Relaxed structures: Pb(001) on ZrN(001) (rock salt structure)

The metal film is strained to fit the substrate, and the learned potential PET-MAD placed it. DFT then relaxed the substrate's upper half and the film's two nearest planes, with the rest of the film rigid.

The substrate's slab alone (36 N and 36 Zr atoms), relaxed in r2SCAN+rVV10:
72
Lattice="9.7096 0 0 0 9.7096 0 0 0 28.8174" pbc="T T F"
N 0 0 5.5
N 3.237 0 5.5
N 6.473 0 5.5
N 0 3.236 5.5
N 3.237 3.236 5.5
N 6.473 3.236 5.5
N 0 6.473 5.5
N 3.237 6.473 5.5
N 6.473 6.473 5.5
Zr 1.618 1.618 5.649
Zr 4.855 1.618 5.649
Zr 8.091 1.618 5.649
Zr 1.618 4.854 5.649
Zr 4.855 4.854 5.649
Zr 8.091 4.854 5.649
Zr 1.618 8.091 5.649
Zr 4.855 8.091 5.649
Zr 8.091 8.091 5.649
Zr 0 0 7.828
Zr 3.236 0 7.828
Zr 6.473 0 7.828
N 1.618 1.618 7.828
N 4.855 1.618 7.828
N 8.091 1.618 7.828
Zr 0 3.236 7.828
Zr 3.236 3.236 7.828
Zr 6.473 3.236 7.828
N 1.618 4.855 7.828
N 4.855 4.855 7.828
N 8.091 4.855 7.828
Zr 0 6.473 7.828
Zr 3.236 6.473 7.828
Zr 6.473 6.473 7.828
N 1.618 8.091 7.828
N 4.855 8.091 7.828
N 8.091 8.091 7.828
N -0.001 -0.001 10.145
N 3.236 -0.001 10.145
N 6.472 -0.001 10.145
Zr 1.618 1.617 10.102
Zr 4.854 1.617 10.102
Zr 8.091 1.617 10.102
N -0.001 3.236 10.145
N 3.236 3.236 10.145
N 6.472 3.236 10.145
Zr 1.618 4.854 10.102
Zr 4.854 4.854 10.102
Zr 8.091 4.854 10.102
N -0.001 6.472 10.145
N 3.236 6.472 10.145
N 6.472 6.472 10.145
Zr 1.618 8.091 10.102
Zr 4.854 8.091 10.102
Zr 8.091 8.091 10.102
Zr -0.001 3.235 12.302
Zr 3.236 3.235 12.302
Zr 6.472 3.235 12.302
Zr -0.001 6.472 12.302
Zr 3.236 6.472 12.302
Zr 6.472 6.472 12.302
Zr -0.001 9.708 12.302
Zr 3.236 9.708 12.302
Zr 6.472 9.708 12.302
N 1.617 1.617 12.444
N 4.854 1.617 12.444
N 8.09 1.617 12.444
N 1.617 4.853 12.444
N 4.854 4.853 12.444
N 8.09 4.853 12.444
N 1.617 8.09 12.444
N 4.854 8.09 12.444
N 8.09 8.09 12.444

The strained film alone (32 Pb atoms), relaxed in r2SCAN+rVV10:
32
Lattice="9.7096 0 0 0 9.7096 0 0 0 28.8174" pbc="T T F"
Pb 4.658 1.703 14.478
Pb 9.513 1.703 14.478
Pb 2.23 4.13 14.478
Pb 7.085 4.13 14.478
Pb 4.658 6.558 14.478
Pb 9.513 6.558 14.478
Pb 2.23 8.985 14.478
Pb 7.085 8.985 14.478
Pb 2.23 1.703 16.859
Pb 7.085 1.703 16.859
Pb 4.658 4.131 16.859
Pb 9.512 4.131 16.859
Pb 2.23 6.558 16.859
Pb 7.085 6.558 16.859
Pb 4.658 8.985 16.859
Pb 9.512 8.985 16.859
Pb 4.657 1.706 19.689
Pb 9.512 1.706 19.689
Pb 2.23 4.133 19.689
Pb 7.085 4.133 19.689
Pb 4.657 6.56 19.689
Pb 9.512 6.56 19.689
Pb 2.23 8.988 19.689
Pb 7.085 8.988 19.689
Pb 2.23 1.706 22.166
Pb 7.085 1.706 22.166
Pb 4.657 4.133 22.166
Pb 9.512 4.133 22.166
Pb 2.23 6.56 22.166
Pb 7.085 6.56 22.166
Pb 4.657 8.988 22.166
Pb 9.512 8.988 22.166
